Relaxed structures from a DFT study of CH3I adsorbed on Al/Sc-terminated Al3Sc(111)

They can include metastable forms and reference structures, such as a clean host or a free molecule. Learned potentials proposed many of the starting structures, and made any amorphous part.

A slab (Al48CH3ISc16), relaxed in rev-vdW-DF2 with the first 32 atoms held:
69
Lattice="11.5808 0 0 -5.7904 10.0292 0 0 0 25" pbc="T T F"
Sc 0 0 6
Al 2.895 0 6
Sc 5.79 0 6
Al 8.686 0 6
Al -1.448 2.507 6
Al 1.448 2.507 6
Al 4.343 2.507 6
Al 7.238 2.507 6
Sc -2.895 5.015 6
Al 0 5.015 6
Sc 2.895 5.015 6
Al 5.79 5.015 6
Al -4.343 7.522 6
Al -1.448 7.522 6
Al 1.448 7.522 6
Al 4.343 7.522 6
Al 1.448 0.836 8.364
Al 4.343 0.836 8.364
Al 7.238 0.836 8.364
Al 10.133 0.836 8.364
Sc 0 3.343 8.364
Al 2.895 3.343 8.364
Sc 5.79 3.343 8.364
Al 8.686 3.343 8.364
Al -1.448 5.85 8.364
Al 1.448 5.85 8.364
Al 4.343 5.85 8.364
Al 7.238 5.85 8.364
Sc -2.895 8.358 8.364
Al 0 8.358 8.364
Sc 2.895 8.358 8.364
Al 5.79 8.358 8.364
Sc 2.888 1.675 10.72
Sc 8.679 1.67 10.714
Sc -0.003 6.692 10.717
Sc 5.787 6.687 10.72
Al -0.006 1.712 10.774
Al 5.784 1.708 10.772
Al -1.439 4.174 10.771
Al 1.414 4.166 10.77
Al 4.36 4.165 10.764
Al 7.216 4.167 10.778
Al -2.894 6.714 10.782
Al 2.892 6.725 10.771
Al -4.326 9.188 10.759
Al -1.483 9.182 10.773
Al 1.467 9.181 10.766
Al 4.307 9.176 10.771
Sc 5.788 0.002 13.056
Sc 11.575 0.007 13.057
Sc 2.89 5.017 13.057
Sc 8.678 5.023 13.14
Al -1.427 2.515 13.208
Al 4.354 2.519 13.25
Al 7.215 2.507 13.234
Al 0.012 4.988 13.197
Al 5.756 4.973 13.195
Al 1.461 7.545 13.247
Al -4.331 7.584 13.178
Al -2.899 10.011 13.249
Al 2.882 10.007 13.247
Al 1.427 2.521 13.262
Al -1.455 7.542 13.252
Al 4.325 7.533 13.265
I -2.754 5.342 16.065
H 6.676 3.787 16.593
H 8.184 2.789 16.699
C 7.688 3.716 17.001
H 7.718 3.876 18.082

A slab (Al48CH3ISc16), relaxed in rev-vdW-DF2 with the first 32 atoms held:
69
Lattice="11.5808 0 0 -5.7904 10.0292 0 0 0 25" pbc="T T F"
Sc 0 0 6
Al 2.895 0 6
Sc 5.79 0 6
Al 8.686 0 6
Al -1.448 2.507 6
Al 1.448 2.507 6
Al 4.343 2.507 6
Al 7.238 2.507 6
Sc -2.895 5.015 6
Al 0 5.015 6
Sc 2.895 5.015 6
Al 5.79 5.015 6
Al -4.343 7.522 6
Al -1.448 7.522 6
Al 1.448 7.522 6
Al 4.343 7.522 6
Al 1.448 0.836 8.364
Al 4.343 0.836 8.364
Al 7.238 0.836 8.364
Al 10.133 0.836 8.364
Sc 0 3.343 8.364
Al 2.895 3.343 8.364
Sc 5.79 3.343 8.364
Al 8.686 3.343 8.364
Al -1.448 5.85 8.364
Al 1.448 5.85 8.364
Al 4.343 5.85 8.364
Al 7.238 5.85 8.364
Sc -2.895 8.358 8.364
Al 0 8.358 8.364
Sc 2.895 8.358 8.364
Al 5.79 8.358 8.364
Sc 2.888 1.677 10.72
Sc 8.679 1.671 10.716
Sc -0.002 6.693 10.714
Sc 5.788 6.689 10.719
Al -0.005 1.708 10.77
Al 5.784 1.709 10.773
Al -1.439 4.174 10.772
Al 1.41 4.164 10.773
Al 4.356 4.168 10.76
Al 7.216 4.164 10.782
Al -2.896 6.712 10.779
Al 2.893 6.726 10.77
Al -4.322 9.186 10.764
Al -1.482 9.181 10.772
Al 1.468 9.183 10.765
Al 4.308 9.178 10.771
Sc 5.788 0.002 13.056
Sc 11.577 0.004 13.057
Sc 2.886 5.016 13.056
Sc 8.675 5.018 13.142
Al -1.421 2.511 13.201
Al 4.358 2.521 13.249
Al 0.005 4.993 13.205
Al 5.743 4.975 13.177
Al -1.458 7.543 13.234
Al 1.461 7.545 13.247
Al -4.325 7.571 13.198
Al -2.9 10.014 13.25
Al 2.883 10.006 13.246
Al 1.425 2.518 13.263
Al 7.22 2.503 13.252
Al 4.325 7.533 13.265
I 8.492 4.724 16.069
H -2.972 7.381 16.573
H -1.314 6.665 16.718
C -2.366 6.576 17
H -2.504 6.473 18.08

A slab (Al48CH3ISc16), relaxed in rev-vdW-DF2 with the first 32 atoms held:
69
Lattice="11.5808 0 0 -5.7904 10.0292 0 0 0 25" pbc="T T F"
Sc 0 0 6
Al 2.895 0 6
Sc 5.79 0 6
Al 8.686 0 6
Al -1.448 2.507 6
Al 1.448 2.507 6
Al 4.343 2.507 6
Al 7.238 2.507 6
Sc -2.895 5.015 6
Al 0 5.015 6
Sc 2.895 5.015 6
Al 5.79 5.015 6
Al -4.343 7.522 6
Al -1.448 7.522 6
Al 1.448 7.522 6
Al 4.343 7.522 6
Al 1.448 0.836 8.364
Al 4.343 0.836 8.364
Al 7.238 0.836 8.364
Al 10.133 0.836 8.364
Sc 0 3.343 8.364
Al 2.895 3.343 8.364
Sc 5.79 3.343 8.364
Al 8.686 3.343 8.364
Al -1.448 5.85 8.364
Al 1.448 5.85 8.364
Al 4.343 5.85 8.364
Al 7.238 5.85 8.364
Sc -2.895 8.358 8.364
Al 0 8.358 8.364
Sc 2.895 8.358 8.364
Al 5.79 8.358 8.364
Sc 2.893 1.672 10.721
Sc 8.682 1.678 10.717
Sc -0.006 6.685 10.714
Sc 5.783 6.69 10.72
Al -0.004 1.71 10.771
Al 5.792 1.699 10.781
Al -1.429 4.167 10.766
Al 1.412 4.162 10.771
Al 4.359 4.174 10.759
Al 7.202 4.167 10.772
Al -2.902 6.723 10.772
Al 2.889 6.727 10.774
Al -4.326 9.18 10.764
Al -1.47 9.181 10.778
Al 1.456 9.188 10.771
Al 4.309 9.181 10.77
Sc 5.783 0.01 13.14
Sc 11.576 0.002 13.057
Sc -2.897 5.017 13.056
Sc 2.889 5.022 13.056
Al -1.434 2.531 13.248
Al 4.355 2.571 13.177
Al -0.013 4.992 13.247
Al 5.787 4.997 13.249
Al -4.331 7.534 13.249
Al -1.47 7.522 13.235
Al 1.468 7.531 13.209
Al -2.93 9.988 13.195
Al 2.908 10.002 13.196
Al 1.43 2.518 13.266
Al 7.231 2.528 13.251
Al 4.323 7.535 13.262
I 5.929 0.343 16.064
H -1.988 8.787 16.604
H -0.465 7.812 16.706
C -0.973 8.732 17.008
H -0.941 8.894 18.089

A slab (Al48CH3ISc16), relaxed in rev-vdW-DF2 with the first 32 atoms held:
69
Lattice="11.5808 0 0 -5.7904 10.0292 0 0 0 25" pbc="T T F"
Sc 0 0 6
Al 2.895 0 6
Sc 5.79 0 6
Al 8.686 0 6
Al -1.448 2.507 6
Al 1.448 2.507 6
Al 4.343 2.507 6
Al 7.238 2.507 6
Sc -2.895 5.015 6
Al 0 5.015 6
Sc 2.895 5.015 6
Al 5.79 5.015 6
Al -4.343 7.522 6
Al -1.448 7.522 6
Al 1.448 7.522 6
Al 4.343 7.522 6
Al 1.448 0.836 8.364
Al 4.343 0.836 8.364
Al 7.238 0.836 8.364
Al 10.133 0.836 8.364
Sc 0 3.343 8.364
Al 2.895 3.343 8.364
Sc 5.79 3.343 8.364
Al 8.686 3.343 8.364
Al -1.448 5.85 8.364
Al 1.448 5.85 8.364
Al 4.343 5.85 8.364
Al 7.238 5.85 8.364
Sc -2.895 8.358 8.364
Al 0 8.358 8.364
Sc 2.895 8.358 8.364
Al 5.79 8.358 8.364
Sc 2.893 1.678 10.715
Sc 8.684 1.673 10.721
Sc -0.007 6.69 10.719
Sc 5.783 6.686 10.718
Al 0 1.697 10.777
Al 5.788 1.71 10.771
Al -1.427 4.171 10.764
Al 1.413 4.166 10.772
Al 4.363 4.168 10.766
Al 7.203 4.162 10.771
Al -2.9 6.721 10.769
Al 2.888 6.723 10.772
Al -4.334 9.189 10.77
Al -1.486 9.178 10.774
Al 1.46 9.181 10.759
Al 4.319 9.178 10.781
Sc 5.781 0.001 13.056
Sc 11.57 0.001 13.139
Sc 2.893 5.015 13.056
Sc 8.682 5.018 13.057
Al 1.437 2.527 13.234
Al 4.356 2.53 13.247
Al -1.428 2.559 13.194
Al -0.004 4.998 13.249
Al 5.777 4.991 13.248
Al -4.31 7.524 13.193
Al 1.461 7.534 13.248
Al -2.892 10.007 13.21
Al 2.848 9.986 13.18
Al 7.22 2.517 13.267
Al -1.468 7.533 13.262
Al 4.32 7.518 13.251
I 5.56 9.749 16.062
H 0.231 2.331 16.608
H 1.79 1.412 16.678
C 0.745 1.449 16.999
H 0.633 1.342 18.081

A slab (Al48CH3ISc16), relaxed in rev-vdW-DF2 with the first 32 atoms held:
69
Lattice="11.5808 0 0 -5.7904 10.0292 0 0 0 25" pbc="T T F"
Sc 0 0 6
Al 2.895 0 6
Sc 5.79 0 6
Al 8.686 0 6
Al -1.448 2.507 6
Al 1.448 2.507 6
Al 4.343 2.507 6
Al 7.238 2.507 6
Sc -2.895 5.015 6
Al 0 5.015 6
Sc 2.895 5.015 6
Al 5.79 5.015 6
Al -4.343 7.522 6
Al -1.448 7.522 6
Al 1.448 7.522 6
Al 4.343 7.522 6
Al 1.448 0.836 8.364
Al 4.343 0.836 8.364
Al 7.238 0.836 8.364
Al 10.133 0.836 8.364
Sc 0 3.343 8.364
Al 2.895 3.343 8.364
Sc 5.79 3.343 8.364
Al 8.686 3.343 8.364
Al -1.448 5.85 8.364
Al 1.448 5.85 8.364
Al 4.343 5.85 8.364
Al 7.238 5.85 8.364
Sc -2.895 8.358 8.364
Al 0 8.358 8.364
Sc 2.895 8.358 8.364
Al 5.79 8.358 8.364
Sc 2.888 1.676 10.719
Sc 8.679 1.672 10.717
Sc -0.002 6.692 10.714
Sc 5.789 6.688 10.721
Al -0.005 1.707 10.769
Al 5.783 1.708 10.772
Al -1.438 4.174 10.771
Al 1.409 4.163 10.774
Al 4.355 4.167 10.759
Al 7.215 4.163 10.781
Al -2.895 6.711 10.777
Al 2.893 6.725 10.771
Al -4.322 9.185 10.764
Al -1.482 9.181 10.771
Al 1.468 9.184 10.766
Al 4.308 9.177 10.771
Sc 5.788 0.001 13.056
Sc 11.577 0.004 13.057
Sc 2.886 5.016 13.057
Sc 8.674 5.016 13.139
Al -1.416 2.51 13.194
Al 4.356 2.519 13.248
Al 0.003 4.993 13.209
Al 5.742 4.972 13.178
Al -1.458 7.542 13.233
Al 1.461 7.545 13.247
Al -4.323 7.573 13.194
Al -2.899 10.013 13.249
Al 2.882 10.006 13.248
Al 1.427 2.519 13.262
Al 7.216 2.504 13.252
Al 4.325 7.532 13.267
I 8.462 4.738 16.064
H -2.748 7.365 16.603
H -1.157 6.501 16.675
C -2.202 6.501 16.996
H -2.31 6.393 18.078
